Relaxed structures: Fm-3m Pt(111) on Fd-3m C(111)

7 cells of Pt(111) on 9 of C(111), with [3-1-2] along [10-1]; the film is strained by +2.5% and +2.5% in the plane and −3.1% along its normal. The learned potential PET-MAD placed the film on the substrate, for up to three pairs of terminations. DFT then relaxed up to 6 Å on each side of the interface, with the rest of the substrate held and the rest of the film rigid, and the same atoms of each slab alone.

The interface (C126H9Pt42), relaxed in r2SCAN+rVV10:
177
Lattice="7.5494 0 0 -3.7747 6.5379 0 0 0 40.32" pbc="T T F"
H 1.26 0.726 6.663
H 3.776 0.726 6.663
H 6.293 0.726 6.663
H 0.002 2.905 6.663
H 2.518 2.905 6.663
H 5.035 2.905 6.663
H -1.257 5.085 6.663
H 1.26 5.085 6.663
H 3.776 5.085 6.663
C 1.259 0.726 7.764
C 3.775 0.726 7.764
C 6.292 0.726 7.764
C 0 2.905 7.764
C 2.517 2.905 7.764
C 5.033 2.905 7.764
C -1.258 5.085 7.764
C 1.259 5.085 7.764
C 3.775 5.085 7.764
C 0.001 1.452 8.248
C 2.517 1.452 8.248
C 5.034 1.452 8.248
C -1.258 3.631 8.248
C 1.259 3.631 8.248
C 3.775 3.631 8.248
C -2.516 5.811 8.248
C 0.001 5.811 8.248
C 2.517 5.811 8.248
C 0 1.452 9.79
C 2.517 1.452 9.79
C 5.033 1.452 9.79
C -1.258 3.632 9.79
C 1.258 3.632 9.79
C 3.775 3.632 9.79
C -2.516 5.811 9.79
C 0 5.811 9.79
C 2.517 5.811 9.79
C 0 0 10.302
C 2.517 0 10.302
C 5.033 0 10.302
C -1.258 2.179 10.302
C 1.259 2.179 10.302
C 3.775 2.179 10.302
C -2.516 4.358 10.302
C 0 4.358 10.302
C 2.517 4.358 10.302
C 0 0 11.84
C 2.517 0 11.84
C 5.033 0 11.84
C -1.258 2.179 11.84
C 1.258 2.179 11.84
C 3.775 2.179 11.84
C -2.517 4.359 11.84
C 0 4.359 11.84
C 2.516 4.359 11.84
C 1.258 0.726 12.353
C 3.775 0.726 12.353
C 6.291 0.726 12.353
C 0 2.906 12.353
C 2.516 2.906 12.353
C 5.033 2.906 12.353
C -1.258 5.085 12.353
C 1.258 5.085 12.353
C 3.775 5.085 12.353
C 1.258 0.726 13.894
C 3.775 0.726 13.894
C 6.291 0.726 13.894
C 0 2.906 13.894
C 2.516 2.906 13.894
C 5.033 2.906 13.894
C -1.258 5.085 13.894
C 1.258 5.085 13.894
C 3.775 5.085 13.894
C 0 1.453 14.408
C 2.517 1.453 14.408
C 5.033 1.453 14.408
C -1.258 3.632 14.408
C 1.258 3.632 14.408
C 3.775 3.632 14.408
C -2.517 5.811 14.408
C 0 5.811 14.408
C 2.517 5.811 14.408
C 0 1.453 15.949
C 2.517 1.453 15.949
C 5.033 1.453 15.949
C -1.258 3.632 15.949
C 1.258 3.632 15.949
C 3.775 3.632 15.949
C -2.517 5.811 15.949
C 0 5.811 15.949
C 2.517 5.811 15.949
C 0 0 16.463
C 2.517 0 16.463
C 5.033 0 16.463
C -1.258 2.179 16.463
C 1.258 2.179 16.463
C 3.775 2.179 16.463
C -2.517 4.359 16.463
C 0 4.359 16.463
C 2.516 4.359 16.463
C 2.516 0.001 18.013
C 5.028 0.005 18.005
C -1.259 2.18 18.025
C 1.259 2.171 18.005
C 3.776 2.183 18.006
C -2.51 4.364 18.005
C 0.001 4.352 18.008
C 2.516 4.359 17.994
C 3.769 6.537 18.007
C 1.251 0.718 18.52
C 3.771 0.736 18.519
C 6.278 0.723 18.525
C 0.012 2.893 18.525
C 2.515 2.902 18.497
C 5.035 2.922 18.524
C -1.247 5.085 18.52
C 1.253 5.089 18.495
C 3.779 5.086 18.498
C 2.51 2.901 20.042
C 1.256 5.09 20.041
C 3.782 5.083 20.042
C 1.247 0.706 20.096
C 3.761 0.748 20.095
C 6.264 0.721 20.122
C 0.018 2.884 20.121
C 5.039 2.931 20.122
C -1.234 5.085 20.096
C 1.292 3.655 20.543
C 3.733 3.651 20.543
C 2.519 5.767 20.541
C -0.021 1.407 20.585
C 2.482 1.463 20.569
C 5.004 1.493 20.586
C -1.208 3.635 20.582
C -2.506 5.778 20.567
C 0.024 5.837 20.567
Pt 2.52 4.366 22.326
Pt -0.449 0.847 22.584
Pt 2.182 1.568 22.636
Pt 4.734 2.15 22.584
Pt -0.499 3.547 22.58
Pt -2.447 5.465 22.634
Pt 0.264 6.047 22.635
Pt 5.231 0.857 24.836
Pt 0.422 1.92 24.836
Pt 3.11 2.855 24.807
Pt -1.867 3.761 24.834
Pt 0.922 4.6 24.806
Pt 3.528 5.622 24.81
Pt 2.519 0.002 24.902
Pt 0.888 0.306 27.045
Pt 3.608 1.262 27.044
Pt -1.25 2.177 27.027
Pt 1.453 3.102 27.043
Pt 4.147 4.056 27.043
Pt -0.7 4.967 27.043
Pt 1.972 5.912 27.044
Pt 6.84 0.622 29.214
Pt 1.987 1.556 29.214
Pt 4.683 2.49 29.214
Pt -0.17 3.424 29.214
Pt 2.526 4.358 29.214
Pt -2.327 5.292 29.214
Pt 0.369 6.226 29.214
Pt 2.525 0.001 31.391
Pt 5.221 0.934 31.391
Pt 0.368 1.869 31.391
Pt 3.064 2.802 31.391
Pt -1.789 3.736 31.391
Pt 0.908 4.67 31.391
Pt 3.604 5.604 31.391
Pt 0.905 0.314 33.607
Pt 3.601 1.248 33.607
Pt -1.252 2.182 33.607
Pt 1.444 3.115 33.607
Pt 4.14 4.05 33.607
Pt -0.713 4.983 33.607
Pt 1.983 5.918 33.607

The strained slab of Fm-3m Pt(111) alone (Pt42), relaxed in r2SCAN+rVV10:
42
Lattice="7.5494 0 0 -3.7747 6.5379 0 0 0 24" pbc="T T F"
Pt 6.831 0.617 6.538
Pt 1.978 1.551 6.538
Pt 4.674 2.485 6.538
Pt -0.179 3.419 6.538
Pt 2.517 4.353 6.538
Pt -2.336 5.287 6.538
Pt 0.36 6.221 6.538
Pt 5.215 0.929 8.758
Pt 0.362 1.863 8.758
Pt 3.058 2.797 8.758
Pt -1.795 3.731 8.758
Pt 0.901 4.665 8.758
Pt 3.597 5.599 8.758
Pt -1.256 6.533 8.758
Pt 0.899 0.306 10.924
Pt 3.595 1.24 10.924
Pt 6.291 2.174 10.924
Pt 1.438 3.108 10.924
Pt 4.134 4.042 10.924
Pt -0.719 4.976 10.924
Pt 1.977 5.91 10.924
Pt 6.83 0.616 13.09
Pt 1.977 1.55 13.09
Pt 4.673 2.484 13.09
Pt -0.18 3.418 13.09
Pt 2.516 4.352 13.09
Pt -2.337 5.286 13.09
Pt 0.359 6.22 13.09
Pt 5.211 0.928 15.268
Pt 0.358 1.862 15.268
Pt 3.054 2.796 15.268
Pt -1.799 3.731 15.268
Pt 0.897 4.665 15.268
Pt 3.594 5.598 15.268
Pt -1.26 6.532 15.268
Pt 0.895 0.308 17.484
Pt 3.591 1.242 17.484
Pt 6.287 2.175 17.484
Pt 1.434 3.11 17.484
Pt 4.13 4.043 17.484
Pt -0.723 4.978 17.484
Pt 1.973 5.911 17.484
